Relaxed structures from a DFT study of Al vacancy in Ni5Al3 (Cmmm)

They can include metastable forms and reference structures, such as a clean host or a free molecule. Learned potentials proposed many of the starting structures, and made any amorphous part.

A periodic cell (Al47Ni80), relaxed in r2SCAN:
127
Lattice="-6.5772 7.4016 -7.4559 -6.5772 -7.4016 7.4559 6.5772 7.4016 7.4559" pbc="T T T"
Al -6.588 5.736 -5.591
Ni -3.288 3.7 -3.721
Ni -4.939 5.545 -3.728
Ni -6.572 7.401 -3.726
Al -3.288 7.398 -3.721
Ni -4.925 9.25 -3.721
Al -3.288 2.055 -1.852
Ni -8.087 3.698 -1.861
Ni -5.107 3.697 -1.875
Al -3.288 5.343 -1.856
Al -6.592 5.763 -1.876
Al -9.865 2.012 -1.832
Ni -4.752 7.395 -1.848
Ni -1.824 7.395 -1.848
Al -3.288 9.473 -1.839
Ni -4.937 1.846 -0.006
Ni -1.639 1.846 -0.006
Ni -8.221 1.852 0.001
Al -6.572 3.702 -0.007
Ni -3.288 3.701 0
Ni -8.213 5.55 0.005
Ni -4.934 5.555 -0.007
Ni -1.642 5.555 -0.007
Ni -1.656 9.271 0.02
Ni -1.621 12.937 0
Al -3.288 7.459 0.053
Ni -1.519 11.109 1.803
Al -6.565 -1.666 1.865
Ni -11.351 -0.007 1.868
Ni -8.379 -0.007 1.868
Ni -4.833 0.022 1.858
Ni -1.743 0.022 1.857
Al -6.59 1.655 1.865
Al 0.014 1.655 1.865
Al -9.865 2.058 1.868
Al -3.288 2.054 1.855
Ni -8.052 3.703 1.864
Ni -5.097 3.703 1.861
Ni -1.479 3.703 1.861
Ni 1.477 3.703 1.864
Al -3.288 5.36 1.853
Al -6.57 5.761 1.866
Al -0.006 5.761 1.866
Ni -4.801 7.402 1.862
Ni -1.775 7.402 1.862
Al -0.018 9.063 1.864
Ni 1.492 11.1 1.869
Al -3.288 11.066 3.48
Ni -8.214 -1.857 3.728
Ni -4.909 -1.865 3.719
Ni -1.667 -1.865 3.719
Ni -6.581 -0.001 3.73
Al -3.288 -0.05 3.658
Ni -8.228 1.848 3.735
Ni -4.93 1.848 3.723
Ni -1.646 1.848 3.723
Al -6.576 3.7 3.729
Ni -3.288 3.701 3.716
Al 0 3.7 3.729
Ni 3.289 3.702 3.733
Ni -4.93 5.549 3.726
Ni -1.646 5.549 3.726
Ni 1.647 5.552 3.73
Al -3.288 7.427 3.674
Ni 0.002 7.404 3.726
Al 3.289 7.398 3.732
Ni -4.884 9.248 3.712
Ni -1.692 9.248 3.712
Ni 1.647 9.253 3.729
Al -0.026 11.091 3.713
Ni -8.046 -3.705 5.581
Ni -5.066 -3.703 5.594
Al -3.288 -2.019 5.629
Al -6.561 -1.638 5.58
Ni -4.748 0.008 5.575
Ni -1.828 0.008 5.575
Al -6.59 1.634 5.604
Al 0.015 1.634 5.604
Al -3.288 2.054 5.575
Ni -8.049 3.703 5.59
Ni -5.094 3.694 5.582
Ni -1.482 3.694 5.582
Ni 1.473 3.703 5.589
Al -3.288 5.339 5.584
Al 3.289 5.329 5.611
Al -6.578 5.766 5.59
Al 0.003 5.766 5.59
Ni -4.749 7.388 5.578
Ni -1.827 7.388 5.578
Ni 1.824 7.405 5.604
Ni 4.754 7.405 5.604
Al -0.02 9.038 5.574
Al -6.581 -3.7 7.449
Al -6.557 3.692 7.447
Ni -3.288 3.699 7.45
Al -0.019 3.692 7.447
Ni -4.932 -5.55 7.457
Ni -3.288 -3.699 7.459
Ni -4.94 -1.852 7.461
Ni -6.573 0.003 7.455
Al -3.288 0.003 7.461
Ni -0.003 0.003 7.455
Ni -4.923 1.846 7.455
Ni -1.653 1.846 7.455
Ni 1.657 1.869 7.476
Ni 3.289 3.704 7.494
Ni -4.933 5.547 7.457
Ni -1.643 5.547 7.457
Ni 1.622 5.535 7.456
Al 3.289 7.345 7.507
Ni -6.562 7.403 7.45
Al -3.288 7.389 7.462
Ni -0.013 7.402 7.451
Al -3.288 -2.058 9.322
Ni -4.774 0.004 9.322
Ni -1.802 0.004 9.322
Al 0.019 1.661 9.32
Al -3.288 2.055 9.323
Ni -1.491 3.699 9.325
Ni 1.521 3.708 9.259
Al -3.288 5.341 9.323
Ni 3.289 5.472 9.27
Ni -1.646 -1.849 11.186
Ni -0.001 0.002 11.182
Ni -1.646 1.851 11.185
Al 0.027 3.69 11.169
Al 0.021 1.636 13.03

A periodic cell (Al47Ni80), relaxed in r2SCAN:
127
Lattice="-6.5772 7.4016 -7.4559 -6.5772 -7.4016 7.4559 6.5772 7.4016 7.4559" pbc="T T T"
Al -6.685 5.836 -5.594
Al -6.556 3.68 -3.705
Ni -3.312 3.688 -3.708
Ni -8.148 5.501 -3.671
Ni -4.96 5.549 -3.732
Ni -6.575 7.401 -3.698
Al -3.333 7.401 -3.72
Al -9.888 2.061 -1.88
Al -3.31 5.34 -1.852
Ni -1.818 7.401 -1.872
Al -3.311 9.462 -1.852
Al -3.279 2.007 -1.778
Ni -8.059 3.67 -1.838
Ni -5.085 3.683 -1.835
Al -6.563 5.744 -1.834
Ni -4.764 7.401 -1.829
Ni -1.57 1.9 -0.06
Ni -1.571 12.903 -0.06
Ni -8.267 1.852 -0.011
Al -6.572 3.695 0.019
Ni -3.264 3.689 0.017
Ni -4.923 5.548 0.022
Ni -1.624 5.559 -0.017
Al -3.272 7.401 0.012
Ni -1.623 9.244 -0.017
Ni -4.924 9.255 0.022
Ni -3.264 11.113 0.017
Ni -6.625 0 0.086
Ni -4.912 1.829 0.098
Ni -3.077 0 0.264
Al -6.727 -1.741 1.862
Ni -11.391 0 1.862
Ni -8.463 0 1.862
Al -4.838 0 1.862
Al -0.107 1.566 1.862
Al -6.727 1.74 1.862
Al -3.107 1.987 1.862
Al -9.898 2.069 1.862
Ni -8.111 3.74 1.862
Ni -5.045 3.691 1.862
Ni -1.429 3.719 1.862
Ni 1.459 3.697 1.862
Al -3.253 5.344 1.862
Al -6.593 5.766 1.862
Al 0.036 5.774 1.862
Ni -4.77 7.401 1.862
Ni -1.772 7.401 1.862
Al 0.036 9.029 1.862
Al -3.253 9.458 1.862
Ni -1.429 11.083 1.862
Ni 1.459 11.105 1.862
Ni -3.077 0 3.46
Ni -4.912 -1.83 3.626
Ni -6.625 0 3.638
Ni -4.912 1.829 3.626
Ni -8.268 -1.852 3.735
Ni -8.268 1.852 3.735
Ni 1.617 1.852 3.724
Al -6.572 3.696 3.705
Ni -3.264 3.689 3.707
Ni 3.266 3.713 3.748
Ni -4.924 5.548 3.702
Ni -1.623 5.559 3.74
Al -3.271 7.401 3.712
Ni -1.623 9.244 3.741
Ni -4.923 9.255 3.702
Ni -3.264 11.113 3.707
Ni -1.571 1.9 3.784
Al 0.021 3.721 3.751
Ni 1.658 5.561 3.773
Ni 0.034 7.401 3.763
Al 3.275 7.401 3.786
Ni 1.658 9.241 3.773
Ni -4.717 0 5.418
Al -3.279 -2.008 5.502
Al -6.552 -1.617 5.534
Ni -1.784 0 5.539
Al -6.552 1.616 5.534
Al -3.279 2.008 5.502
Ni -8.059 -3.671 5.562
Ni -5.085 -3.684 5.559
Al 0.014 1.657 5.622
Ni -8.059 3.67 5.562
Ni -5.085 3.683 5.558
Ni -1.482 3.731 5.617
Ni 1.492 3.718 5.621
Al -3.311 5.34 5.576
Al -6.563 5.744 5.558
Al 0.026 5.785 5.646
Ni -4.764 7.401 5.553
Ni -1.817 7.401 5.595
Ni 4.793 7.401 5.641
Al 0.026 9.018 5.646
Al 3.298 5.394 5.678
Ni 1.861 7.401 5.761
Al -6.556 -3.68 7.429
Ni -3.311 -3.689 7.432
Ni -1.668 -1.852 7.447
Ni -4.919 -1.84 7.406
Ni -6.543 0 7.417
Al -3.302 0 7.393
Ni -4.919 1.84 7.406
Ni -1.668 1.851 7.447
Al -6.556 3.68 7.429
Ni -3.312 3.688 7.432
Ni -1.69 5.549 7.445
Ni -6.575 7.401 7.422
Al -3.333 7.401 7.443
Ni -4.96 -5.55 7.456
Ni -0.017 0 7.459
Al 0.006 3.706 7.475
Ni -4.96 5.549 7.456
Ni 1.666 5.572 7.554
Al -3.331 -2.047 9.318
Ni -4.736 0 9.318
Ni -1.853 0 9.318
Al -0.016 1.636 9.318
Al -3.331 2.046 9.318
Ni -1.534 3.661 9.318
Ni 1.532 3.71 9.318
Al -3.321 5.332 9.318
Al 3.469 5.413 9.318
Ni -1.668 -1.851 11.189
Ni -0.017 0 11.177
Ni -1.668 1.851 11.189
Al 0.006 3.706 11.161
Al 0.014 1.657 13.014

A periodic cell (Al47Ni80), relaxed in r2SCAN:
127
Lattice="-6.5772 7.4016 -7.4559 -6.5772 -7.4016 7.4559 6.5772 7.4016 7.4559" pbc="T T T"
Al -6.608 5.729 -5.593
Ni -4.939 5.531 -3.743
Ni -6.587 7.38 -3.737
Ni -4.931 9.234 -3.73
Al -3.271 2.071 -1.873
Ni -8.107 3.7 -1.862
Ni -5.107 3.7 -1.886
Al -3.271 5.329 -1.873
Al -6.611 5.75 -1.891
Ni -4.755 7.356 -1.88
Ni -1.824 7.394 -1.858
Al -3.303 9.46 -1.855
Al -9.873 2.006 -1.822
Ni -6.587 0.026 -0.013
Al -3.287 -0.024 0.032
Ni -11.511 1.836 0.005
Ni -1.633 1.849 -0.011
Ni -8.229 1.855 0.005
Ni -4.933 1.864 -0.017
Al -6.582 3.7 -0.013
Ni -3.277 3.7 -0.01
Ni -4.934 5.536 -0.017
Ni -1.633 5.551 -0.011
Ni -6.587 7.374 -0.013
Al -3.287 7.424 0.032
Ni 0.001 7.416 0.001
Ni -4.954 9.195 -0.037
Ni -1.664 9.277 0.01
Al -0.004 11.102 0.002
Ni -1.664 12.926 0.011
Ni 0.001 14.787 0
Ni -3.367 9.321 1.809
Ni -1.592 11.102 1.808
Al -6.518 -1.638 1.87
Ni -11.353 -0.024 1.864
Ni -8.366 -0.007 1.869
Ni -1.769 0.013 1.855
Ni -4.817 0.056 1.856
Al 0.004 1.641 1.864
Al -6.588 1.665 1.867
Al -9.872 2.051 1.866
Al -3.281 2.068 1.854
Ni -8.062 3.7 1.864
Ni -5.102 3.7 1.862
Ni -1.463 3.7 1.856
Ni 1.473 3.7 1.866
Al -3.282 5.332 1.854
Al -6.588 5.735 1.867
Al 0.004 5.759 1.864
Ni -4.817 7.345 1.856
Ni -1.769 7.387 1.855
Al -0.031 9.073 1.863
Ni 1.485 11.102 1.868
Ni -8.175 -1.864 3.715
Ni -1.718 -1.883 3.702
Al -9.855 -0.02 3.723
Ni -6.58 0.027 3.738
Al -3.288 -0.019 3.673
Ni -8.24 1.852 3.734
Ni -4.922 1.868 3.736
Ni -1.64 1.85 3.727
Al -6.586 3.7 3.738
Ni -3.268 3.7 3.726
Al -0.002 3.7 3.732
Ni 3.274 3.7 3.729
Ni -4.922 5.533 3.736
Ni -1.64 5.551 3.727
Ni 1.646 5.568 3.726
Ni -6.58 7.373 3.738
Al -3.288 7.42 3.673
Ni -0.01 7.422 3.719
Ni -1.717 9.283 3.702
Ni 1.637 9.271 3.713
Al -0.044 11.102 3.707
Ni -4.923 -1.787 3.764
Ni -4.924 9.187 3.764
Ni -8.015 -3.701 5.556
Ni -5.064 -3.702 5.579
Al -3.296 -2.007 5.634
Al -6.556 -1.627 5.589
Ni -4.741 0.049 5.605
Ni -1.83 0.011 5.577
Al -6.592 1.646 5.603
Al 0.008 1.625 5.584
Al -3.262 2.076 5.6
Ni -8.072 3.7 5.593
Ni -5.092 3.7 5.596
Ni -1.426 3.7 5.639
Ni 1.468 3.7 5.59
Al -3.262 5.324 5.6
Al 3.274 5.341 5.601
Al -6.593 5.755 5.603
Al 0.008 5.775 5.584
Ni -4.741 7.351 5.605
Ni -1.829 7.389 5.577
Ni 1.823 7.445 5.576
Ni 4.753 7.408 5.598
Al -0.034 9.052 5.565
Al -6.568 -3.702 7.443
Ni 1.623 5.607 7.419
Ni -3.301 -3.702 7.459
Ni -1.652 -1.856 7.461
Ni -4.934 -1.838 7.461
Al -3.268 0.032 7.47
Ni -4.935 1.866 7.468
Ni -1.588 1.871 7.475
Ni -3.274 3.7 7.463
Al 0.146 3.7 7.548
Ni 3.205 3.7 7.494
Ni -4.935 5.534 7.468
Ni -1.588 5.529 7.475
Al -3.268 7.368 7.47
Al -3.295 -2.052 9.322
Ni -4.776 0.023 9.319
Ni -1.789 0.005 9.325
Al 0.059 1.636 9.325
Al -3.271 2.068 9.321
Ni -1.447 3.7 9.32
Al -3.271 5.332 9.321
Ni 3.209 5.481 9.265
Al 3.132 3.7 10.911
Al 0.107 3.7 11.118
Ni -1.663 -1.853 11.189
Al -3.278 0.019 11.179
Ni -1.598 1.863 11.17
Ni -3.275 3.7 11.179
Al 0.021 1.625 13.045

A periodic cell (Al47Ni80), relaxed in r2SCAN:
127
Lattice="-6.5772 7.4016 -7.4559 -6.5772 -7.4016 7.4559 6.5772 7.4016 7.4559" pbc="T T T"
Al -6.548 5.753 -5.592
Ni -4.935 5.527 -3.723
Ni -6.557 7.399 -3.735
Al -3.306 7.386 -3.713
Ni -4.912 9.26 -3.727
Al -3.186 1.984 -1.898
Al -9.86 2.068 -1.88
Ni -8.092 3.712 -1.892
Al -3.311 5.305 -1.857
Al -6.585 5.747 -1.879
Ni -4.77 7.384 -1.857
Ni -1.822 7.388 -1.855
Ni -5.094 3.635 -1.833
Al -3.304 9.465 -1.846
Al -5.07 1.725 -0.162
Ni -6.669 0.003 0.012
Ni -3.298 0.06 -0.036
Ni -1.585 1.833 -0.007
Ni -11.488 1.86 -0.005
Ni -8.197 1.867 -0.036
Ni -3.314 3.602 -0.01
Al -6.686 3.771 -0.027
Ni -4.931 5.521 -0.001
Ni -1.664 5.523 -0.002
Ni -6.565 7.393 -0.003
Al -3.297 7.387 0.002
Ni -0.011 7.396 -0.001
Ni -4.918 9.26 0.006
Ni -1.657 9.258 -0.002
Al -0.012 11.111 -0.002
Ni -1.605 12.983 -0.006
Ni -4.835 0.046 1.848
Ni -1.751 -0.001 1.832
Al -3.236 1.989 1.837
Ni -5.136 3.628 1.818
Al -6.595 -1.634 1.866
Ni -11.31 0.002 1.853
Ni -8.437 -0.03 1.88
Al -6.703 1.637 1.924
Al 0.031 1.64 1.864
Al -9.842 2.07 1.854
Ni -8.06 3.729 1.888
Ni -1.473 3.69 1.859
Ni 1.486 3.703 1.861
Al -3.309 5.302 1.853
Al -6.572 5.763 1.87
Al 0.002 5.769 1.867
Ni -4.753 7.394 1.869
Ni -1.821 7.383 1.851
Al -0.016 9.04 1.872
Al -3.267 9.465 1.873
Ni -1.481 11.126 1.869
Ni 1.464 11.092 1.87
Al -6.561 -3.691 3.72
Ni -3.291 -3.671 3.699
Ni -8.234 -1.867 3.738
Ni -4.93 -1.833 3.715
Ni -1.64 -1.844 3.703
Ni -6.603 -0.005 3.735
Al -3.279 0.001 3.691
Ni -4.941 1.842 3.71
Ni -1.627 1.844 3.726
Al -6.574 3.701 3.736
Ni -3.295 3.672 3.706
Al 0.01 3.7 3.727
Ni -4.914 5.542 3.728
Ni -1.649 5.539 3.713
Ni 1.636 5.564 3.73
Ni -6.553 7.396 3.725
Al -3.268 7.4 3.731
Ni -0.023 7.42 3.738
Ni -4.924 9.259 3.717
Ni -1.638 9.251 3.74
Ni 3.284 11.074 3.741
Ni -8.268 1.858 3.766
Ni 3.283 3.736 3.754
Al 3.296 7.4 3.752
Ni 1.62 9.226 3.759
Al 0.001 11.048 3.766
Ni 1.683 7.44 5.547
Ni -8.046 -3.699 5.586
Ni -5.086 -3.687 5.587
Al -3.281 -2.046 5.577
Al -6.576 -1.64 5.594
Ni -4.764 0.005 5.573
Ni -1.812 0.009 5.582
Al -6.588 1.642 5.591
Al 0.019 1.641 5.594
Al -3.293 2.051 5.581
Ni -8.083 3.723 5.595
Ni -5.087 3.693 5.592
Ni -1.481 3.685 5.587
Ni 1.495 3.727 5.592
Al -3.264 5.348 5.58
Al -6.547 5.746 5.591
Al -0.031 5.752 5.587
Ni -4.759 7.403 5.585
Ni 4.857 7.397 5.598
Ni -1.744 7.463 5.579
Al 3.268 5.46 5.67
Ni -4.905 5.544 7.445
Al -3.26 7.409 7.431
Al -6.565 -3.701 7.454
Ni -3.279 -3.688 7.452
Ni -4.926 -1.845 7.452
Ni -1.673 -1.806 7.457
Al -3.304 0.02 7.454
Ni -4.95 1.849 7.456
Ni -1.637 1.847 7.455
Ni -3.292 3.677 7.454
Al 0.013 3.711 7.454
Ni 3.286 3.735 7.457
Ni -1.666 5.525 7.456
Ni 1.592 5.606 7.453
Ni -6.52 7.4 7.453
Al 3.281 5.436 9.236
Al -3.295 -2.048 9.329
Ni -4.767 0.002 9.329
Ni -1.813 0.01 9.321
Al 0.021 1.637 9.306
Al -3.307 2.054 9.339
Ni -1.477 3.686 9.319
Ni 1.496 3.719 9.315
Al -3.298 5.316 9.326
Ni -1.644 -1.838 11.202
Ni -1.604 1.845 11.162
Al 0.033 1.656 13.041

A periodic cell (Al47Ni80), relaxed in r2SCAN:
127
Lattice="-6.5772 7.4016 -7.4559 -6.5772 -7.4016 7.4559 6.5772 7.4016 7.4559" pbc="T T T"
Al -6.551 5.751 -5.584
Ni -8.199 5.533 -3.745
Ni -4.916 5.545 -3.729
Ni -6.553 7.409 -3.721
Al -3.311 7.419 -3.715
Al -9.869 2.074 -1.875
Ni -8.042 3.686 -1.865
Ni -5.098 3.679 -1.869
Al -6.577 5.758 -1.875
Ni -4.782 7.423 -1.863
Al -3.299 2.027 -1.849
Al -3.316 5.345 -1.839
Ni -1.837 7.417 -1.843
Al -3.315 9.505 -1.848
Ni -13.14 0.007 -0.001
Ni -8.207 1.831 -0.009
Ni -4.934 1.805 0.008
Ni -1.653 1.845 0.007
Ni -11.497 1.85 -0.007
Ni -9.857 3.702 -0.005
Al -6.562 3.681 -0.006
Ni -3.307 3.685 0.005
Ni -8.199 5.549 -0.005
Ni -4.949 5.555 -0.003
Ni -1.666 5.557 0.002
Al -3.335 7.445 0.005
Ni -1.639 9.256 0.004
Ni -3.255 11.138 -0.002
Ni -1.598 12.938 0.015
Al -3.256 -0.065 0.078
Al -3.313 5.347 1.847
Ni -1.824 7.416 1.85
Ni -11.328 -0.005 1.851
Ni -8.413 0.016 1.881
Ni -4.852 -0.024 1.869
Ni -1.73 0.004 1.876
Al -6.587 1.626 1.863
Al 0.017 1.653 1.862
Al -3.289 2.033 1.869
Al -9.869 2.064 1.855
Ni -8.045 3.691 1.855
Ni -5.097 3.682 1.863
Ni -1.487 3.701 1.856
Ni 1.471 3.708 1.872
Al -6.564 5.758 1.856
Al -0.003 5.764 1.857
Ni -4.791 7.426 1.868
Al -0.005 9.051 1.857
Al -3.307 9.493 1.857
Ni -1.506 11.139 1.859
Ni 1.492 11.097 1.867
Al -6.706 -1.652 1.985
Ni -3.287 -3.673 3.709
Ni -4.953 -1.871 3.728
Al -3.292 -0.081 3.662
Ni -4.917 1.832 3.732
Ni -1.647 1.833 3.727
Ni -8.235 1.854 3.737
Ni 1.64 1.866 3.727
Al -6.564 3.687 3.721
Ni -3.279 3.692 3.723
Al -0.036 3.699 3.742
Ni -8.194 5.545 3.706
Ni -4.928 5.548 3.73
Ni 1.643 5.546 3.72
Ni -1.681 5.56 3.688
Al -3.306 7.414 3.714
Ni 0.003 7.406 3.706
Al 3.285 7.388 3.723
Ni 1.655 9.24 3.717
Ni -1.652 9.26 3.718
Al 0.006 11.088 3.723
Ni 3.297 11.086 3.736
Ni -8.279 -1.842 3.78
Ni -6.598 0.009 3.757
Al 3.361 5.313 5.547
Al -0.09 5.761 5.504
Ni -8.076 -3.708 5.611
Ni -5.11 -3.699 5.581
Al -3.275 -2.065 5.588
Al -6.581 -1.635 5.594
Ni -4.739 -0.003 5.586
Ni -1.808 0.001 5.559
Al -6.568 1.63 5.599
Al 0.001 1.688 5.622
Al -3.269 2.063 5.585
Ni -8.019 3.682 5.587
Ni -5.099 3.696 5.587
Ni 1.443 3.753 5.609
Al -3.268 5.322 5.595
Al -6.577 5.766 5.591
Ni 1.844 7.322 5.629
Ni -4.749 7.394 5.597
Ni -1.832 7.414 5.569
Ni 4.741 7.392 5.605
Al 0.023 8.999 5.591
Ni -1.436 3.696 5.678
Al -3.246 0.015 7.447
Al -3.261 7.373 7.45
Al -6.574 -3.697 7.454
Ni -4.921 -1.846 7.45
Ni -6.577 -0.008 7.454
Ni 0.002 0.029 7.451
Ni -4.927 1.841 7.455
Ni -1.624 1.881 7.451
Ni 1.614 1.936 7.462
Al -6.561 3.692 7.462
Ni -3.297 3.698 7.451
Al 1.499 5.289 7.529
Ni -1.6 5.498 7.457
Ni -4.937 5.55 7.452
Ni 0.012 7.3 7.453
Ni -1.446 3.693 9.235
Al -3.278 -2.058 9.309
Ni -4.756 0.001 9.303
Ni -1.79 0.003 9.325
Al 0.003 1.7 9.29
Al -3.266 2.066 9.31
Al -3.268 5.324 9.312
Ni 3.274 5.446 9.295
Ni 1.47 3.742 9.364
Ni -3.286 -3.699 11.169
Ni 0.003 0.006 11.18
Ni -1.652 1.834 11.186
Ni 1.636 1.861 11.189
Al -0.055 3.69 11.184
Al -0.005 1.629 13.052

A periodic cell (Al47Ni80), relaxed in r2SCAN:
127
Lattice="-6.5772 7.4016 -7.4559 -6.5772 -7.4016 7.4559 6.5772 7.4016 7.4559" pbc="T T T"
Al -6.552 5.766 -5.593
Ni -4.928 5.541 -3.72
Ni -8.191 5.551 -3.72
Ni -6.567 7.406 -3.728
Al -3.317 7.415 -3.708
Al -9.854 2.06 -1.876
Ni -5.082 3.647 -1.856
Ni -8.039 3.682 -1.863
Al -6.562 5.748 -1.855
Ni -4.778 7.414 -1.854
Ni -1.821 7.41 -1.856
Al -3.297 9.482 -1.852
Al -3.327 1.949 -1.772
Al -3.315 5.335 -1.843
Ni -13.109 0.008 -0.008
Al -9.857 0.012 -0.014
Ni -6.667 -0.029 0.038
Ni -1.613 1.828 -0.009
Ni -11.499 1.859 -0.011
Ni -8.212 1.858 -0.023
Al -6.556 3.674 -0.002
Ni -3.295 3.672 0.013
Al -0.016 3.693 -0.006
Ni -8.207 5.546 0.002
Ni -4.931 5.545 0.007
Ni -1.661 5.545 -0.001
Al -3.301 7.418 0.001
Ni -0.007 7.395 -0.001
Ni -1.65 9.27 0.001
Ni -1.596 12.978 -0.005
Ni -4.972 1.81 0.061
Ni -4.812 -0.045 1.847
Ni -1.767 0.003 1.829
Al -3.284 1.981 1.805
Ni -1.819 7.412 1.847
Al -6.691 -1.64 1.934
Ni -11.324 0.008 1.86
Ni -8.444 0.019 1.892
Al -6.599 1.626 1.877
Al 0.013 1.649 1.869
Al -9.863 2.078 1.861
Ni -8.047 3.709 1.856
Ni -5.092 3.699 1.878
Ni -1.474 3.688 1.876
Ni 1.458 3.689 1.862
Al -3.285 5.342 1.862
Al -6.567 5.769 1.857
Al -0.004 5.752 1.86
Ni -4.767 7.424 1.859
Al 0.008 9.03 1.866
Al -3.295 9.501 1.859
Ni -1.454 11.104 1.869
Ni 1.475 11.113 1.853
Al -6.592 -3.705 3.733
Ni -4.931 -1.853 3.719
Ni -6.59 -0.005 3.739
Al -3.276 -0.005 3.7
Ni -4.934 1.837 3.719
Ni -1.64 1.85 3.715
Ni -8.225 1.853 3.74
Ni 1.636 1.876 3.733
Ni -9.851 3.709 3.729
Al -6.574 3.7 3.722
Ni -3.302 3.678 3.7
Ni 1.667 5.535 3.733
Ni -4.925 5.556 3.72
Ni -1.673 5.568 3.72
Ni -6.556 7.416 3.721
Al -3.287 7.42 3.718
Ni 0.021 7.363 3.723
Ni -1.614 9.238 3.741
Ni 1.655 9.266 3.704
Al 0.014 11.086 3.739
Ni 3.281 11.079 3.747
Ni -8.271 -1.855 3.768
Al -0.003 3.769 3.785
Al 3.202 7.405 3.806
Ni -8.092 -3.719 5.596
Ni -5.093 -3.694 5.586
Al -3.272 -2.067 5.585
Al -6.588 -1.648 5.591
Ni -4.76 -0.016 5.581
Ni -1.808 -0.008 5.586
Al -6.569 1.634 5.594
Al -0.003 1.657 5.583
Al -3.301 2.036 5.581
Ni -8.037 3.688 5.59
Ni -5.092 3.697 5.585
Ni -1.561 3.681 5.563
Ni 1.546 3.759 5.608
Al -3.297 5.351 5.574
Al 3.423 5.396 5.558
Ni -0.023 5.681 5.581
Al -6.554 5.757 5.581
Ni -4.757 7.409 5.582
Ni -1.767 7.378 5.577
Ni 4.836 7.414 5.578
Al 0.134 8.914 5.596
Al 1.598 5.71 7.342
Ni -4.938 -1.858 7.45
Al -0.089 3.703 7.39
Ni -4.913 5.556 7.446
Ni -1.684 5.554 7.44
Ni 3.273 7.367 7.379
Ni -3.283 -3.695 7.452
Al -3.288 -0.018 7.459
Ni 0.003 0.011 7.454
Ni -4.934 1.838 7.455
Ni -1.66 1.831 7.451
Ni 1.638 1.891 7.454
Al -6.566 3.707 7.453
Ni -3.3 3.689 7.451
Ni 3.287 3.79 7.464
Al -3.299 -2.063 9.324
Ni -4.761 -0.012 9.332
Ni -1.829 -0.001 9.348
Al -0.012 1.654 9.318
Al -3.293 2.053 9.318
Ni -1.481 3.684 9.325
Ni 1.438 3.777 9.271
Al -3.287 5.333 9.323
Al 3.36 5.395 9.325
Ni -1.63 -1.83 11.158
Ni -1.676 1.833 11.203
Ni 1.65 1.87 11.172
Ni 3.299 3.711 11.17
Al 0.022 1.657 13.039

A periodic cell (Al47Ni80), relaxed in r2SCAN:
127
Lattice="-6.5772 7.4016 -7.4559 -6.5772 -7.4016 7.4559 6.5772 7.4016 7.4559" pbc="T T T"
Al -6.567 5.784 -5.599
Ni -9.846 3.721 -3.733
Al -6.581 3.719 -3.741
Ni -3.299 3.691 -3.699
Ni -4.925 5.585 -3.749
Al -9.838 2.087 -1.859
Ni -5.096 3.751 -1.917
Al -3.295 5.363 -1.86
Al -6.57 5.783 -1.868
Ni -4.762 7.425 -1.865
Ni -1.808 7.411 -1.853
Al -3.281 9.478 -1.858
Ni -8.001 3.708 -1.837
Al -3.41 1.962 -1.702
Ni -13.115 0.019 0.006
Al -9.837 0.026 0.006
Ni -6.554 0.019 0.006
Ni -3.378 0.032 0.006
Ni -1.656 1.834 0.006
Ni -11.488 1.87 0.006
Ni -8.17 1.88 0.006
Ni -9.845 3.71 0.006
Al -6.451 3.679 0.006
Ni -3.349 3.699 0.006
Al -0.022 3.691 0.006
Ni -8.192 5.548 0.006
Ni -1.658 5.547 0.006
Ni -4.925 5.579 0.006
Al -3.287 7.422 0.006
Ni 0.002 7.403 0.006
Ni -1.637 9.268 0.006
Al -0.001 11.13 0.006
Al -3.41 1.962 1.714
Ni -1.786 0.018 1.837
Al -6.524 1.651 1.85
Ni -8.001 3.708 1.849
Al -6.601 -1.66 1.881
Ni -4.828 -0.064 1.898
Ni -11.32 0.024 1.861
Ni -8.366 0.022 1.871
Al 0.006 1.649 1.859
Al -9.837 2.088 1.871
Ni -1.539 3.671 1.854
Ni 1.487 3.702 1.858
Ni -5.097 3.751 1.929
Al -3.296 5.363 1.872
Al -6.57 5.783 1.88
Al -0.01 5.753 1.862
Ni -4.762 7.425 1.877
Ni -1.808 7.411 1.865
Al 0.01 9.05 1.869
Al -3.281 9.478 1.87
Ni -1.485 11.125 1.861
Ni 1.487 11.112 1.866
Ni -8.229 -1.853 3.747
Ni -1.643 -1.834 3.718
Al -9.851 0.02 3.73
Ni -6.581 -0.006 3.741
Al -3.291 -0.002 3.705
Ni 0 0.021 3.718
Ni -4.927 1.85 3.715
Ni -8.202 1.863 3.735
Ni -1.682 1.852 3.699
Ni 1.655 1.867 3.725
Ni -9.846 3.721 3.744
Ni -3.299 3.691 3.71
Al -0.019 3.693 3.711
Ni -1.652 5.548 3.721
Ni 1.643 5.53 3.711
Al -3.273 7.421 3.738
Ni -0.004 7.396 3.726
Ni -1.624 9.264 3.733
Al -6.596 -3.708 3.757
Ni -4.934 -1.871 3.757
Al -6.581 3.719 3.753
Ni -4.925 5.585 3.761
Al 3.286 7.4 3.763
Ni 1.651 9.251 3.753
Ni -8.116 -3.73 5.613
Ni -5.09 -3.699 5.609
Al -3.266 -2.066 5.599
Al -6.587 -1.649 5.605
Ni -4.759 -0.005 5.592
Ni -1.819 0.005 5.584
Al -6.567 1.648 5.598
Al -0.011 1.648 5.581
Al -3.293 2.059 5.592
Ni -8.062 3.724 5.606
Ni -5.09 3.711 5.601
Ni -1.483 3.696 5.588
Ni 1.478 3.706 5.582
Al -3.275 5.348 5.591
Al -0.024 5.741 5.586
Al -6.567 5.784 5.61
Ni 1.749 7.338 5.57
Ni -4.743 7.426 5.607
Ni -1.789 7.424 5.596
Ni 4.792 7.42 5.63
Al 0.054 9.052 5.618
Al 3.283 5.404 5.663
Ni -4.935 -1.856 7.462
Al -3.283 -0.006 7.462
Ni 0 0.016 7.462
Ni -4.932 1.855 7.462
Ni -1.646 1.853 7.462
Ni 1.641 1.866 7.462
Ni -3.282 3.702 7.462
Al -0.001 3.702 7.462
Ni 3.282 3.72 7.462
Ni -4.905 5.566 7.462
Ni -1.644 5.559 7.462
Ni 1.594 5.561 7.462
Ni 4.948 5.595 7.462
Al -3.266 -2.067 9.325
Ni -4.759 -0.005 9.332
Ni -1.819 0.005 9.339
Al -0.011 1.648 9.343
Al -3.292 2.059 9.332
Ni -1.483 3.696 9.335
Ni 1.477 3.706 9.342
Al -3.275 5.348 9.332
Al 3.283 5.404 9.261
Ni -1.643 -1.834 11.205
Ni 0 0.021 11.206
Ni -1.682 1.852 11.225
Ni 1.655 1.867 11.198
Al 0.006 1.649 13.065
